Relaxed structures from a DFT study of F on C's site at the Si core of the basal 30° Shockley partial in SiC (P63mc)

They can include metastable forms and reference structures, such as a clean host or a free molecule. Learned potentials proposed many of the starting structures, and made any amorphous part.

The defect in the dipole's cell (C447FSi448, charge +1), relaxed in r2SCAN:
896
Lattice="19.1785 -20.1684 -0.681 18.2296 20.1684 0.7312 0 0 12.3107" pbc="T T T"
C 20.727 -0.31 0.028
Si 11.869 0.264 0.049
Si 17.151 0.311 0.039
Si 20.827 -2.198 0.142
C 15.4 -0.33 0.092
Si 27.675 0.533 0.111
C 17.263 -17.959 0.187
Si 20.831 -17.333 0.19
C 20.884 -15.443 0.246
C 20.901 -5.352 0.245
Si 19.108 -4.727 0.233
C 19.061 -2.832 0.165
C 24.449 -2.799 0.192
Si 15.495 -2.218 0.197
Si 26.22 -2.141 0.199
C 15.549 -15.434 0.29
Si 19.112 -14.808 0.259
C 19.139 -12.913 0.292
C 24.5 -12.93 0.311
Si 15.584 -12.285 0.331
Si 20.924 -12.29 0.291
C 15.592 -10.402 0.33
C 20.932 -10.398 0.302
Si 17.369 -9.77 0.305
Si 22.713 -9.765 0.321
C 17.363 -7.878 0.287
C 22.708 -7.862 0.315
Si 15.583 -7.258 0.302
Si 20.919 -7.244 0.284
C 15.565 -5.373 0.275
C 26.28 -5.313 0.347
Si 13.783 -4.753 0.315
Si 24.473 -4.699 0.275
C 13.745 -2.861 0.279
Si 10.249 -2.317 0.338
C 13.804 -12.902 0.375
C 10.256 -10.384 0.435
C 26.286 -10.41 0.379
Si 12.036 -9.768 0.383
Si 28.07 -9.783 0.442
C 12.033 -7.888 0.361
Si 10.252 -7.28 0.422
Si 26.283 -7.23 0.382
C 10.249 -5.41 0.424
C 28.066 -7.869 0.462
Si 8.478 -4.782 0.497
Si 29.913 -4.792 0.471
C 8.485 -2.904 0.535
C 29.969 -2.925 0.493
C 31.689 -5.385 0.569
Si 4.995 -2.221 0.646
Si 31.775 -2.233 0.632
Si 8.664 0.247 0.59
C 3.214 -2.844 0.659
C 5.068 -0.327 0.745
Si 30.241 0.341 0.69
C 31.919 -0.318 0.765
Si 3.32 0.312 0.771
Si 35.411 0.32 0.826
C 3.42 2.202 0.868
Si 7.048 2.785 0.935
C 8.846 2.113 0.988
Si 33.739 2.849 0.962
C 7.088 4.682 0.992
Si 5.301 5.334 0.961
Si 7.11 7.853 1.036
C 30.193 2.184 1.071
Si 10.699 5.291 1.119
Si 32.017 5.378 1.086
C 10.69 7.206 1.119
Si 28.474 2.982 1.187
C 28.496 4.832 1.187
C 26.709 7.304 1.246
Si 12.474 7.844 1.202
Si 28.487 7.914 1.185
C 12.466 9.745 1.209
Si 24.924 10.405 1.234
C 24.927 12.285 1.227
Si 12.483 12.893 1.231
C 12.499 4.68 1.258
C 23.183 4.757 1.338
Si 16.079 5.347 1.33
Si 26.708 5.429 1.263
C 16.054 7.243 1.283
C 21.384 7.267 1.315
Si 17.829 7.874 1.306
Si 23.152 7.902 1.292
C 17.818 9.764 1.291
C 23.148 9.781 1.27
Si 14.253 10.377 1.255
Si 19.596 10.399 1.293
C 14.26 12.276 1.271
C 19.602 12.293 1.298
Si 17.827 12.913 1.302
Si 23.157 12.912 1.271
C 17.849 14.804 1.33
C 23.171 14.794 1.299
Si 16.08 15.434 1.324
Si 21.407 15.432 1.332
C 14.343 2.188 1.426
C 19.712 2.216 1.441
C 25.004 2.261 1.351
Si 12.525 2.783 1.355
Si 17.921 2.836 1.435
Si 23.225 2.87 1.394
C 17.868 4.725 1.364
Si 21.404 5.375 1.353
C 16.124 17.332 1.383
Si 17.918 17.962 1.405
Si 19.815 0.322 1.548
Si 25.116 0.369 1.504
C 17.991 19.858 1.487
C 18.068 -0.321 1.583
C 23.38 -0.293 1.558
Si 14.455 0.298 1.605
C 19.924 -17.959 1.714
Si 18.163 -17.327 1.735
C 16.399 -2.845 1.736
C 21.744 -2.819 1.702
Si 18.156 -2.209 1.691
Si 23.516 -2.178 1.7
C 12.665 -0.352 1.697
C 18.211 -15.439 1.793
Si 16.445 -14.801 1.828
Si 21.791 -14.816 1.795
C 21.817 -12.917 1.827
Si 18.251 -12.288 1.836
Si 23.605 -12.297 1.848
C 18.26 -10.4 1.842
Si 20.039 -9.767 1.838
C 20.032 -7.871 1.825
Si 18.249 -7.251 1.818
C 18.229 -5.363 1.783
C 23.587 -5.333 1.819
Si 16.444 -4.737 1.796
Si 21.786 -4.716 1.778
C 27.212 -2.737 1.81
Si 12.83 -2.233 1.81
C 16.469 -12.911 1.86
Si 12.923 -12.265 1.924
C 12.928 -10.391 1.913
C 23.609 -10.399 1.866
Si 14.703 -9.766 1.872
Si 25.392 -9.768 1.909
C 14.695 -7.877 1.851
C 25.388 -7.854 1.914
Si 12.914 -7.262 1.888
Si 23.598 -7.233 1.858
C 12.895 -5.376 1.87
Si 11.114 -4.755 1.946
Si 27.174 -4.701 1.893
F 29.683 -0.857 1.892
Si 9.363 -9.767 1.982
C 9.361 -7.893 1.967
Si 7.588 -7.271 2.025
Si 28.966 -7.249 2.019
C 7.596 -5.397 2.046
C 28.978 -5.328 2.02
C 11.068 -2.83 1.952
Si 29.056 -2.506 2.009
Si 5.836 -4.748 2.104
Si 32.577 -4.734 2.138
Si 7.663 -2.258 2.116
C 5.873 -2.855 2.16
C 32.611 -2.825 2.199
Si 2.343 -2.208 2.208
Si 34.419 -2.202 2.246
C 7.823 -0.367 2.194
C 2.411 -0.313 2.287
Si 0.659 0.319 2.308
Si 6.022 0.286 2.274
C 34.485 -0.305 2.352
Si 32.723 0.338 2.379
C 6.122 2.173 2.441
Si 4.341 2.818 2.425
C 32.833 2.222 2.495
C 4.392 4.711 2.484
Si 27.781 0.624 2.637
Si 9.781 2.724 2.618
Si 31.09 2.867 2.602
C 9.791 4.642 2.623
C 31.118 4.753 2.628
Si 8 5.304 2.556
C 8.007 7.217 2.58
Si 9.793 7.84 2.648
C 27.598 2.453 2.749
Si 29.368 5.438 2.716
C 29.376 7.309 2.717
C 9.787 9.747 2.672
Si 11.57 10.379 2.738
C 25.816 4.817 2.822
Si 13.397 5.324 2.799
C 13.377 7.226 2.757
C 24.038 7.293 2.831
Si 15.156 7.86 2.81
Si 25.813 7.916 2.788
C 15.145 9.754 2.803
C 20.485 9.772 2.832
C 25.813 9.786 2.765
Si 16.926 10.391 2.826
Si 22.261 10.406 2.814
C 11.571 12.29 2.758
C 16.931 12.29 2.837
C 22.266 12.294 2.812
Si 15.153 12.909 2.82
Si 20.494 12.916 2.837
C 15.172 14.805 2.846
C 11.608 2.134 2.897
Si 25.834 2.95 2.858
C 15.194 4.711 2.87
C 20.529 4.737 2.904
Si 18.746 5.361 2.896
Si 24.046 5.413 2.861
C 18.722 7.255 2.853
Si 20.493 7.886 2.851
C 20.513 14.803 2.865
Si 18.746 15.435 2.879
C 18.788 17.33 2.934
C 17.042 2.205 2.983
C 22.36 2.232 2.95
Si 15.242 2.822 2.954
Si 20.579 2.849 2.966
C 15.409 -0.334 3.136
C 20.711 -0.31 3.105
C 26.11 -0.225 3.058
Si 17.155 0.31 3.096
Si 22.456 0.338 3.068
C 19.058 -2.833 3.244
Si 20.822 -2.198 3.22
C 17.259 -17.954 3.262
Si 20.833 -17.333 3.265
C 20.885 -15.442 3.323
Si 19.112 -14.808 3.336
C 15.565 -5.373 3.349
C 20.9 -5.353 3.323
Si 19.107 -4.728 3.311
C 13.746 -2.865 3.335
C 24.471 -2.78 3.266
Si 15.495 -2.222 3.262
Si 26.259 -2.108 3.303
Si 11.794 0.254 3.297
C 15.547 -15.43 3.367
C 19.139 -12.913 3.37
C 24.498 -12.926 3.388
Si 15.585 -12.283 3.407
Si 20.925 -12.29 3.368
C 15.593 -10.4 3.404
C 20.932 -10.398 3.379
Si 17.37 -9.769 3.381
Si 22.713 -9.766 3.399
C 12.034 -7.887 3.438
C 17.363 -7.877 3.363
C 22.707 -7.863 3.393
Si 15.584 -7.258 3.379
Si 20.919 -7.244 3.362
C 26.284 -5.309 3.431
Si 13.784 -4.755 3.387
Si 24.481 -4.689 3.355
C 13.804 -12.896 3.452
C 10.256 -10.379 3.514
C 26.287 -10.409 3.457
Si 12.037 -9.767 3.459
Si 28.07 -9.78 3.521
C 28.067 -7.864 3.542
Si 10.252 -7.282 3.49
Si 26.283 -7.226 3.463
C 10.248 -5.412 3.495
Si 8.475 -4.788 3.586
Si 29.889 -4.73 3.616
C 8.473 -2.915 3.645
C 29.893 -2.802 3.645
Si 10.229 -2.315 3.599
C 31.665 -5.354 3.655
C 3.215 -2.843 3.73
Si 4.996 -2.221 3.715
Si 31.702 -2.167 3.732
C 5.077 -0.326 3.788
Si 3.323 0.312 3.828
Si 8.593 0.261 3.84
C 31.691 -0.255 3.861
Si 35.402 0.325 3.898
C 3.423 2.201 3.943
Si 7.034 2.8 4.019
Si 33.733 2.853 4.039
Si 5.298 5.34 4.039
Si 29.888 0.505 4.073
C 8.811 2.137 4.084
C 7.08 4.692 4.072
Si 7.11 7.854 4.114
C 10.218 -0.506 4.161
C 30.179 2.337 4.164
Si 10.7 5.291 4.194
Si 32.016 5.385 4.162
C 10.691 7.206 4.196
Si 28.451 3.013 4.274
C 12.504 4.685 4.329
C 28.475 4.86 4.277
Si 26.698 5.446 4.342
C 26.703 7.317 4.324
Si 12.474 7.845 4.28
Si 28.484 7.921 4.266
C 12.465 9.747 4.287
C 23.148 9.783 4.349
Si 14.249 10.384 4.333
Si 24.925 10.407 4.312
C 14.251 12.288 4.349
C 24.928 12.287 4.304
Si 12.471 12.911 4.313
Si 23.157 12.912 4.347
C 24.995 2.271 4.42
Si 12.539 2.793 4.427
C 17.867 4.724 4.443
C 23.18 4.76 4.416
Si 16.078 5.345 4.409
Si 21.402 5.377 4.431
C 16.053 7.242 4.361
C 21.383 7.268 4.394
Si 17.828 7.875 4.384
Si 23.15 7.905 4.371
C 17.818 9.765 4.369
Si 19.596 10.4 4.371
C 19.601 12.294 4.376
Si 17.826 12.914 4.38
C 17.847 14.805 4.407
C 23.171 14.795 4.372
Si 16.077 15.438 4.401
Si 21.407 15.433 4.407
Si 25.114 0.379 4.541
C 14.36 2.19 4.499
C 19.709 2.215 4.52
Si 17.918 2.835 4.514
Si 23.221 2.873 4.469
C 16.119 17.335 4.456
Si 17.913 17.964 4.48
C 23.37 -0.287 4.609
Si 19.803 0.321 4.626
C 17.983 19.86 4.562
C 18.049 -0.32 4.663
Si 14.541 0.297 4.667
C 19.926 -17.96 4.79
Si 18.162 -17.327 4.809
C 16.388 -2.841 4.815
C 21.743 -2.819 4.774
Si 18.148 -2.208 4.769
Si 23.512 -2.172 4.769
C 12.85 -0.366 4.754
C 18.211 -15.438 4.87
Si 16.444 -14.8 4.906
Si 21.788 -14.812 4.873
C 16.468 -12.909 4.938
C 21.815 -12.915 4.905
Si 18.251 -12.287 4.914
Si 23.605 -12.297 4.926
C 18.259 -10.4 4.919
C 23.609 -10.399 4.944
Si 14.708 -9.771 4.95
Si 20.038 -9.768 4.916
C 14.707 -7.889 4.928
C 20.031 -7.871 4.902
Si 18.247 -7.251 4.896
Si 23.598 -7.233 4.934
C 12.929 -5.415 4.948
C 18.225 -5.362 4.861
C 23.586 -5.335 4.892
Si 16.438 -4.736 4.874
Si 21.786 -4.716 4.853
C 27.192 -2.733 4.904
Si 12.876 -2.26 4.884
Si 12.925 -12.262 5.004
C 12.93 -10.388 4.992
Si 25.392 -9.767 4.987
C 9.364 -7.885 5.046
C 25.388 -7.853 4.991
Si 12.931 -7.282 4.966
Si 11.155 -4.835 5.021
Si 27.185 -4.665 4.98
C 11.169 -3.006 5.022
Si 9.364 -9.762 5.062
Si 7.587 -7.273 5.105
Si 28.963 -7.24 5.1
C 7.588 -5.402 5.127
C 28.968 -5.33 5.114
Si 5.827 -4.754 5.182
Si 32.576 -4.718 5.213
C 5.841 -2.868 5.239
Si 7.6 -2.25 5.198
Si 28.998 -2.137 5.208
C 32.607 -2.812 5.258
Si 2.349 -2.208 5.284
Si 34.412 -2.195 5.313
C 7.612 -0.357 5.293
C 2.428 -0.313 5.361
C 34.472 -0.298 5.403
Si 0.664 0.319 5.38
Si 5.926 0.303 5.364
Si 32.704 0.349 5.428
C 6.098 2.188 5.521
Si 4.33 2.83 5.505
C 29.126 -0.258 5.587
C 32.827 2.233 5.569
C 4.385 4.719 5.562
Si 8.002 5.305 5.633
Si 9.799 2.737 5.686
Si 31.091 2.906 5.678
C 9.797 4.649 5.699
C 31.124 4.781 5.717
C 8.008 7.217 5.658
Si 9.793 7.841 5.725
C 9.787 9.749 5.75
C 27.583 2.39 5.81
Si 29.369 5.451 5.794
C 13.375 7.225 5.836
C 29.376 7.318 5.797
C 25.814 9.789 5.846
Si 11.57 10.383 5.815
C 11.568 12.294 5.837
C 10.244 -0.514 5.9
Si 25.829 2.944 5.93
C 25.817 4.811 5.899
Si 13.395 5.321 5.88
Si 24.046 5.41 5.939
C 18.722 7.255 5.93
C 24.039 7.292 5.909
Si 15.155 7.861 5.887
Si 20.493 7.887 5.929
Si 25.813 7.918 5.869
C 15.143 9.756 5.879
C 20.485 9.773 5.91
Si 16.925 10.393 5.904
Si 22.261 10.407 5.892
C 16.928 12.292 5.914
C 22.267 12.295 5.89
Si 15.15 12.914 5.898
Si 20.494 12.917 5.915
C 15.17 14.81 5.923
C 20.514 14.804 5.942
C 11.639 2.152 5.957
C 22.363 2.232 6.029
Si 15.238 2.821 6.035
Si 20.58 2.849 6.044
C 15.192 4.71 5.951
C 20.53 4.737 5.982
Si 18.747 5.361 5.974
Si 18.747 15.437 5.955
C 18.79 17.332 6.008
C 25.938 -0.283 6.089
Si 22.461 0.338 6.136
C 17.04 2.205 6.066
C 15.401 -0.33 6.248
C 20.715 -0.312 6.179
Si 11.87 0.264 6.204
Si 17.152 0.311 6.195
Si 27.563 0.572 6.191
C 17.259 -17.955 6.336
Si 20.831 -17.332 6.343
C 19.058 -2.833 6.319
C 24.432 -2.802 6.348
Si 20.822 -2.199 6.295
C 15.548 -15.43 6.445
C 20.884 -15.442 6.401
Si 19.112 -14.807 6.414
C 19.139 -12.913 6.447
Si 20.924 -12.29 6.446
C 17.364 -7.877 6.442
Si 20.919 -7.244 6.439
C 15.565 -5.373 6.431
C 20.9 -5.353 6.399
Si 19.107 -4.728 6.387
Si 24.471 -4.699 6.434
C 13.745 -2.861 6.434
Si 15.495 -2.218 6.353
Si 26.201 -2.137 6.364
C 13.806 -12.892 6.535
C 24.5 -12.93 6.466
Si 15.585 -12.281 6.488
C 15.593 -10.399 6.485
C 20.932 -10.398 6.457
C 26.287 -10.409 6.534
Si 12.036 -9.768 6.54
Si 17.37 -9.769 6.46
Si 22.713 -9.765 6.476
C 12.033 -7.888 6.517
C 22.707 -7.862 6.47
Si 15.584 -7.258 6.458
Si 26.283 -7.22 6.54
C 26.279 -5.305 6.508
Si 13.784 -4.753 6.471
Si 10.25 -2.317 6.494
C 10.256 -10.382 6.594
Si 28.069 -9.779 6.598
C 28.065 -7.864 6.619
Si 10.252 -7.28 6.578
C 10.249 -5.41 6.58
C 31.67 -5.351 6.729
Si 8.478 -4.782 6.652
Si 29.893 -4.705 6.678
C 8.485 -2.904 6.69
C 29.931 -2.804 6.724
Si 8.665 0.247 6.746
C 3.215 -2.843 6.812
Si 4.995 -2.221 6.801
Si 31.743 -2.188 6.816
C 5.068 -0.327 6.898
Si 3.32 0.312 6.923
C 31.864 -0.294 6.97
Si 35.397 0.325 6.965
C 3.42 2.202 7.022
Si 30.136 0.351 7.081
C 8.846 2.113 7.143
Si 7.048 2.785 7.09
Si 33.734 2.851 7.112
C 7.088 4.682 7.147
Si 5.301 5.335 7.116
C 30.196 2.251 7.204
Si 32.019 5.392 7.244
Si 7.111 7.854 7.192
Si 28.476 2.984 7.33
C 28.488 4.837 7.342
Si 10.699 5.291 7.275
C 10.691 7.206 7.274
Si 28.485 7.917 7.345
C 12.499 4.68 7.413
Si 26.706 5.432 7.417
C 16.054 7.244 7.438
C 26.707 7.307 7.401
Si 12.474 7.846 7.357
Si 23.152 7.902 7.45
C 12.465 9.748 7.364
C 17.818 9.765 7.446
C 23.148 9.781 7.427
Si 14.249 10.385 7.411
Si 19.596 10.4 7.449
Si 24.924 10.406 7.392
C 14.252 12.288 7.427
C 24.927 12.286 7.383
Si 12.472 12.917 7.389
Si 23.157 12.912 7.427
C 25 2.256 7.502
Si 12.526 2.783 7.511
Si 23.224 2.869 7.55
C 17.869 4.725 7.52
C 23.183 4.756 7.494
Si 16.079 5.347 7.486
Si 21.404 5.375 7.509
C 21.384 7.266 7.471
Si 17.829 7.875 7.461
C 19.601 12.294 7.453
Si 17.826 12.915 7.457
C 17.847 14.806 7.483
C 23.171 14.794 7.454
Si 16.077 15.439 7.475
Si 21.407 15.432 7.486
C 16.118 17.338 7.526
Si 25.071 0.356 7.632
C 14.344 2.188 7.582
C 19.713 2.216 7.598
Si 17.922 2.836 7.592
Si 17.913 17.965 7.553
C 17.982 19.861 7.63
C 18.069 -0.322 7.74
C 23.346 -0.298 7.707
Si 19.816 0.321 7.706
Si 18.156 -2.21 7.847
Si 14.456 0.298 7.76
C 19.925 -17.959 7.866
Si 18.163 -17.327 7.885
C 18.212 -15.439 7.947
Si 21.79 -14.817 7.949
C 18.229 -5.363 7.939
Si 21.782 -4.719 7.933
C 16.399 -2.845 7.892
C 21.733 -2.823 7.857
Si 23.501 -2.183 7.854
C 12.666 -0.352 7.852
Si 16.446 -14.801 7.982
C 16.47 -12.911 8.016
C 21.817 -12.917 7.982
Si 18.252 -12.288 7.992
Si 23.605 -12.298 8.003
C 18.26 -10.4 7.997
C 23.608 -10.399 8.021
Si 14.702 -9.767 8.028
Si 20.039 -9.768 7.994
C 14.695 -7.878 8.006
C 20.032 -7.871 7.98
Si 12.914 -7.262 8.044
Si 18.249 -7.251 7.974
Si 23.596 -7.235 8.013
C 12.895 -5.376 8.026
C 23.583 -5.338 7.974
Si 16.444 -4.737 7.952
C 27.205 -2.724 7.97
Si 12.83 -2.233 7.966
Si 12.922 -12.269 8.084
C 12.927 -10.394 8.071
Si 9.362 -9.767 8.14
Si 25.392 -9.768 8.063
C 9.361 -7.894 8.123
C 25.386 -7.854 8.068
Si 11.114 -4.755 8.102
Si 27.189 -4.663 8.05
C 11.068 -2.83 8.108
Si 7.588 -7.271 8.182
Si 28.964 -7.238 8.173
C 7.596 -5.397 8.202
C 28.973 -5.328 8.182
Si 5.836 -4.747 8.259
Si 32.582 -4.729 8.291
C 5.872 -2.854 8.315
C 32.629 -2.829 8.348
Si 7.663 -2.258 8.271
Si 29.046 -2.165 8.27
C 7.823 -0.367 8.349
Si 2.343 -2.208 8.36
Si 34.429 -2.202 8.397
C 2.411 -0.313 8.437
Si 6.021 0.286 8.428
C 34.516 -0.307 8.499
Si 0.659 0.319 8.454
Si 32.765 0.331 8.528
Si 27.631 0.557 8.538
C 29.267 -0.299 8.605
C 6.121 2.173 8.596
C 32.842 2.221 8.648
Si 4.34 2.818 8.58
C 4.391 4.711 8.639
Si 31.094 2.869 8.735
Si 8 5.304 8.711
C 8.007 7.216 8.736
Si 9.78 2.724 8.773
C 9.791 4.642 8.778
C 31.123 4.754 8.787
Si 9.793 7.84 8.802
C 9.787 9.746 8.825
C 27.623 2.372 8.898
Si 29.367 5.423 8.873
C 13.377 7.226 8.912
C 29.375 7.299 8.876
Si 25.816 7.91 8.946
C 25.814 9.782 8.923
Si 11.569 10.383 8.892
C 11.569 12.293 8.913
Si 25.854 2.925 9.01
C 15.194 4.711 9.025
C 25.828 4.795 8.974
Si 13.397 5.324 8.954
Si 24.054 5.402 9.016
C 18.723 7.254 9.008
C 24.043 7.285 8.987
Si 15.156 7.861 8.964
Si 20.494 7.885 9.007
C 15.144 9.755 8.956
C 20.485 9.771 8.987
Si 16.926 10.392 8.981
Si 22.261 10.405 8.97
C 16.931 12.29 8.991
C 22.266 12.293 8.968
Si 15.153 12.911 8.975
Si 20.494 12.916 8.992
C 15.177 14.805 9
C 20.513 14.803 9.019
Si 18.747 15.436 9.031
C 11.607 2.134 9.053
C 17.043 2.205 9.139
C 22.366 2.23 9.11
Si 15.242 2.821 9.11
Si 20.582 2.848 9.124
C 20.531 4.736 9.06
Si 18.748 5.36 9.052
C 18.788 17.331 9.083
C 26.064 -0.249 9.187
Si 22.463 0.337 9.231
C 15.41 -0.334 9.293
C 20.715 -0.311 9.268
Si 17.156 0.31 9.253
C 17.268 -17.957 9.416
Si 20.832 -17.334 9.42
C 19.057 -2.833 9.401
C 24.452 -2.791 9.422
Si 15.496 -2.222 9.418
Si 20.821 -2.199 9.377
Si 26.235 -2.123 9.437
C 15.551 -15.433 9.522
C 20.884 -15.444 9.478
Si 19.112 -14.809 9.491
C 19.139 -12.914 9.525
C 24.497 -12.927 9.544
Si 20.924 -12.291 9.523
C 20.931 -10.399 9.535
Si 17.369 -9.771 9.537
C 17.363 -7.878 9.518
C 22.706 -7.864 9.549
Si 15.584 -7.259 9.535
Si 20.918 -7.245 9.518
C 15.566 -5.374 9.505
C 20.899 -5.353 9.479
Si 13.785 -4.756 9.543
Si 19.107 -4.728 9.467
Si 24.478 -4.695 9.508
C 13.746 -2.865 9.491
Si 11.793 0.254 9.453
C 13.804 -12.905 9.611
Si 15.585 -12.286 9.563
C 15.592 -10.403 9.56
C 26.286 -10.412 9.611
Si 12.036 -9.769 9.615
Si 22.713 -9.767 9.554
C 12.033 -7.889 9.594
Si 10.252 -7.282 9.646
Si 26.284 -7.224 9.614
C 26.282 -5.309 9.58
C 10.255 -10.385 9.67
Si 28.068 -9.784 9.672
C 28.063 -7.874 9.69
C 10.248 -5.412 9.65
Si 8.475 -4.787 9.741
Si 29.895 -4.723 9.748
C 31.673 -5.363 9.806
C 8.473 -2.915 9.801
C 29.939 -2.822 9.804
Si 10.229 -2.315 9.754
C 3.214 -2.843 9.884
Si 4.996 -2.221 9.87
Si 31.753 -2.199 9.893
C 5.076 -0.327 9.943
Si 3.322 0.311 9.982
Si 8.592 0.261 9.995
Si 35.431 0.321 10.046
C 31.866 -0.301 10.056
Si 30.113 0.346 10.119
C 3.422 2.201 10.097
C 8.81 2.137 10.239
Si 7.034 2.8 10.175
Si 33.744 2.851 10.187
C 7.08 4.692 10.227
Si 5.297 5.339 10.194
C 10.218 -0.506 10.316
C 30.209 2.231 10.282
Si 10.7 5.291 10.349
Si 32.018 5.374 10.317
Si 7.109 7.852 10.269
Si 28.477 2.919 10.425
C 28.485 4.795 10.428
C 10.691 7.206 10.35
Si 12.474 7.844 10.434
Si 28.486 7.913 10.42
C 12.466 9.746 10.44
C 12.504 4.685 10.484
Si 26.712 5.418 10.495
C 16.054 7.242 10.515
C 21.386 7.266 10.549
C 26.71 7.296 10.479
Si 17.829 7.873 10.539
Si 23.154 7.9 10.527
C 17.818 9.763 10.523
C 23.149 9.779 10.504
Si 14.25 10.382 10.488
Si 19.596 10.399 10.526
Si 24.925 10.405 10.468
C 14.254 12.284 10.504
C 19.603 12.292 10.53
C 24.927 12.285 10.459
Si 12.474 12.908 10.465
Si 17.829 12.912 10.535
Si 23.157 12.912 10.502
C 23.171 14.795 10.527
C 25.014 2.264 10.58
Si 12.539 2.793 10.582
Si 23.233 2.868 10.626
C 17.867 4.723 10.598
C 23.187 4.754 10.571
Si 16.078 5.345 10.563
Si 21.407 5.374 10.586
C 17.853 14.803 10.561
Si 16.084 15.433 10.553
Si 21.407 15.433 10.562
C 16.133 17.329 10.607
Si 17.923 17.962 10.633
Si 25.153 0.378 10.708
C 14.36 2.19 10.654
C 19.71 2.215 10.676
Si 17.919 2.834 10.67
C 18.003 19.857 10.713
C 18.052 -0.32 10.821
C 23.4 -0.288 10.779
Si 14.54 0.297 10.823
Si 19.808 0.32 10.786
C 19.928 -17.962 10.947
C 21.745 -2.819 10.933
Si 18.149 -2.208 10.926
Si 23.515 -2.175 10.926
C 12.85 -0.366 10.909
Si 18.165 -17.33 10.967
C 18.213 -15.441 11.026
Si 21.787 -14.813 11.028
C 18.225 -5.363 11.017
C 23.586 -5.337 11.048
Si 16.439 -4.736 11.03
Si 21.786 -4.716 11.009
C 16.389 -2.841 10.971
C 27.201 -2.742 11.048
Si 12.876 -2.26 11.039
Si 16.446 -14.803 11.061
C 16.469 -12.911 11.094
C 21.815 -12.915 11.06
Si 18.251 -12.288 11.07
Si 23.604 -12.298 11.082
C 12.928 -10.394 11.147
C 18.259 -10.401 11.075
C 23.609 -10.4 11.1
Si 14.707 -9.774 11.105
Si 20.038 -9.768 11.072
Si 25.392 -9.769 11.141
C 14.706 -7.891 11.084
C 20.031 -7.871 11.059
C 25.388 -7.855 11.144
Si 12.931 -7.282 11.121
Si 18.247 -7.251 11.052
Si 23.597 -7.235 11.089
C 12.929 -5.416 11.103
Si 27.187 -4.679 11.123
Si 12.923 -12.269 11.158
Si 9.364 -9.765 11.216
C 9.364 -7.886 11.201
Si 28.962 -7.259 11.241
C 28.967 -5.364 11.242
Si 11.155 -4.835 11.176
C 11.169 -3.006 11.177
Si 7.587 -7.273 11.26
C 7.588 -5.402 11.282
Si 5.826 -4.754 11.337
Si 29.026 -2.191 11.32
Si 32.592 -4.746 11.362
C 5.84 -2.868 11.394
C 32.649 -2.848 11.415
Si 7.6 -2.25 11.353
Si 2.351 -2.209 11.441
C 7.611 -0.357 11.449
Si 34.444 -2.209 11.47
C 2.431 -0.314 11.519
Si 0.669 0.317 11.539
Si 5.925 0.302 11.52
C 29.178 -0.294 11.62
C 34.544 -0.313 11.568
Si 32.811 0.329 11.574
C 6.097 2.187 11.676
C 32.854 2.217 11.724
Si 4.33 2.83 11.66
C 4.385 4.718 11.717
Si 9.799 2.736 11.841
Si 31.108 2.856 11.804
Si 8.002 5.305 11.788
C 8.007 7.216 11.813
C 9.797 4.649 11.855
C 31.121 4.739 11.87
Si 29.369 5.425 11.94
C 29.378 7.299 11.947
Si 9.793 7.839 11.88
C 9.787 9.746 11.904
C 27.609 2.341 11.995
Si 13.395 5.321 12.035
C 13.375 7.224 11.991
Si 15.155 7.859 12.041
Si 25.818 7.91 12.021
C 15.145 9.752 12.034
C 25.815 9.783 11.999
Si 11.571 10.377 11.969
Si 22.261 10.406 12.046
C 11.571 12.284 11.99
C 22.267 12.294 12.045
C 10.243 -0.514 12.055
C 11.638 2.152 12.112
Si 25.849 2.924 12.094
C 15.192 4.71 12.106
C 20.532 4.736 12.136
C 25.83 4.794 12.056
Si 18.748 5.36 12.129
Si 24.054 5.402 12.095
C 18.723 7.254 12.085
C 24.044 7.285 12.065
Si 20.494 7.885 12.084
C 20.486 9.771 12.065
Si 16.927 10.389 12.059
C 16.934 12.286 12.069
Si 15.158 12.904 12.052
Si 20.495 12.916 12.07
C 15.184 14.798 12.077
C 20.515 14.804 12.098
Si 18.748 15.436 12.111
C 17.039 2.205 12.22
C 22.369 2.231 12.184
Si 15.238 2.821 12.19
Si 20.584 2.847 12.199
C 18.792 17.331 12.166
C 26.022 -0.27 12.29
Si 22.48 0.338 12.298
